Relaxed structures: In0.6875Ga0.3125As0.8125P0.1875/In0.0625Al0.9375As on InP(110)

Each layer is strained to the substrate's lattice, and an alloy is one quasirandom cell.

Bulk In0.6875Ga0.3125As0.8125P0.1875, strained in its (110) plane (13 As, 5 Ga, 11 In and 3 P atoms), relaxed in r2SCAN+rVV10:
32
Lattice="8.3226 0 0 0 11.77 0 0 0 8.3825" pbc="T T T"
As 6.35 4.529 1.038
As 1.959 4.566 1.024
Ga 8.285 6.032 1.014
As 6.17 10.207 1.04
In 8.305 11.726 1.025
In 4.178 5.968 1.056
As 2.164 10.292 1.131
Ga 4.189 11.679 1.058
As 4.179 1.366 3.042
As 8.314 7.474 3.045
In 2.08 2.961 3.104
In 6.246 2.958 3.102
As 4.169 7.532 3.148
Ga 2.074 8.843 3.108
As 8.314 1.427 3.155
Ga 6.251 8.875 3.164
As 6.245 4.403 5.248
In 4.175 5.952 5.225
As 2.058 10.182 5.153
In 4.226 11.642 5.23
As 2.072 4.437 5.256
In 8.3 6.006 5.265
P 6.275 10.099 5.259
In 8.265 11.686 5.267
P 8.319 1.4 7.328
As 4.268 7.458 7.325
Ga 6.288 8.824 7.327
As 4.164 1.336 7.437
In 2.043 2.9 7.368
In 6.277 2.897 7.376
P 8.216 7.402 7.432
In 2.036 8.8 7.369

A superlattice of the two layers (30 Al, 58 As, 10 Ga, 24 In and 6 P atoms), relaxed in r2SCAN:
128
Lattice="8.3226 0 0 0 11.77 0 0 0 32.5822" pbc="T T T"
As 6.339 4.464 0.928
As 1.987 4.455 0.963
Ga -0.001 5.949 1.01
In 4.165 5.941 0.991
As 2.178 10.215 1.019
In -0.001 11.693 1.008
Ga 4.165 11.705 1.02
As 6.148 10.209 1.085
As 4.173 1.321 3.043
In 6.243 2.919 3.031
As 8.316 7.42 3.025
Ga 2.079 8.806 3.05
As 8.312 1.378 3.15
In 2.081 2.909 3.085
As 4.168 7.475 3.113
Ga 6.245 8.831 3.168
As 2.055 10.129 5.113
As 2.068 4.393 5.231
As 6.246 4.353 5.197
In 4.174 5.905 5.202
In 8.298 5.963 5.248
In 4.224 11.587 5.217
P 6.273 10.044 5.26
In 8.262 11.638 5.26
P 8.317 1.355 7.317
In 2.043 2.856 7.346
In 6.274 2.855 7.341
As 4.265 7.398 7.317
In 2.037 8.75 7.34
Ga 6.284 8.769 7.32
As 4.163 1.29 7.415
P 8.214 7.352 7.418
As 1.955 4.511 9.394
As 6.349 4.475 9.403
In 4.174 5.916 9.444
Ga 8.283 5.984 9.38
As 6.166 10.159 9.408
Ga 4.188 11.636 9.42
In 8.301 11.68 9.397
As 2.163 10.247 9.488
As 4.177 1.319 11.405
As 8.314 7.434 11.402
As 8.311 1.367 11.539
In 2.075 2.911 11.48
In 6.247 2.91 11.479
As 4.163 7.486 11.541
Ga 2.072 8.807 11.475
Ga 6.246 8.826 11.528
As 2.058 10.117 13.542
As 2.068 4.409 13.618
As 6.242 4.379 13.617
In 4.17 5.927 13.639
In 8.299 5.975 13.62
P 6.262 10.035 13.624
In 4.221 11.59 13.586
In 8.26 11.633 13.661
P 8.314 1.414 15.68
In 2.059 2.896 15.742
Ga 6.268 8.759 15.686
As 4.165 1.32 15.758
In 6.259 2.904 15.768
As 4.267 7.317 15.835
P 8.211 7.341 15.805
In 2.053 8.728 15.761
As 6.163 10.224 17.706
As 2.065 4.545 17.817
Al 4.182 5.892 17.82
Al 8.295 5.95 17.755
Al 4.183 11.729 17.787
In 8.305 11.764 17.768
As 6.255 4.509 17.865
As 2.169 10.311 17.855
As 4.17 1.537 19.727
As 0.003 7.427 19.749
Al 6.233 8.824 19.742
As 0.002 1.625 19.822
Al 2.093 3.003 19.759
Al 6.237 2.989 19.799
As 4.162 7.406 19.778
Al 2.093 8.831 19.8
Al 0.003 0.044 21.715
Al 4.162 0.038 21.718
As 2.095 4.495 21.732
As 6.233 4.501 21.749
Al 0.003 5.914 21.722
Al 4.163 5.908 21.731
As 2.08 10.373 21.745
As 6.244 10.372 21.7
As 0 1.618 23.61
As 4.164 1.535 23.705
Al 2.094 2.992 23.694
Al 6.231 2.993 23.701
As 0.002 7.423 23.696
As 4.163 7.403 23.683
Al 2.098 8.835 23.693
Al 6.228 8.837 23.669
In 0.002 0.005 25.678
Al 4.164 0.024 25.683
As 2.083 4.484 25.676
As 6.242 4.485 25.68
Al 0 5.919 25.678
Al 4.163 5.914 25.661
As 2.184 10.274 25.688
As 6.143 10.272 25.678
As 4.163 7.392 27.644
As 4.163 1.537 27.66
As 0.001 1.629 27.737
Al 2.096 2.996 27.662
Al 6.229 2.996 27.66
As 0.001 7.417 27.664
Al 2.099 8.829 27.68
Al 6.226 8.83 27.683
Al 0.001 0.044 29.619
Al 4.163 0.037 29.646
As 2.094 4.486 29.635
As 6.232 4.485 29.628
Al 0 5.904 29.638
Al 4.164 5.899 29.598
As 2.073 10.384 29.624
As 6.251 10.38 29.643
As 0.002 1.572 31.54
As 4.163 7.49 31.458
As 4.163 1.517 31.648
Al 2.078 2.96 31.59
Al 6.248 2.956 31.575
As 0.003 7.432 31.598
Al 2.087 8.844 31.567
Al 6.238 8.844 31.603
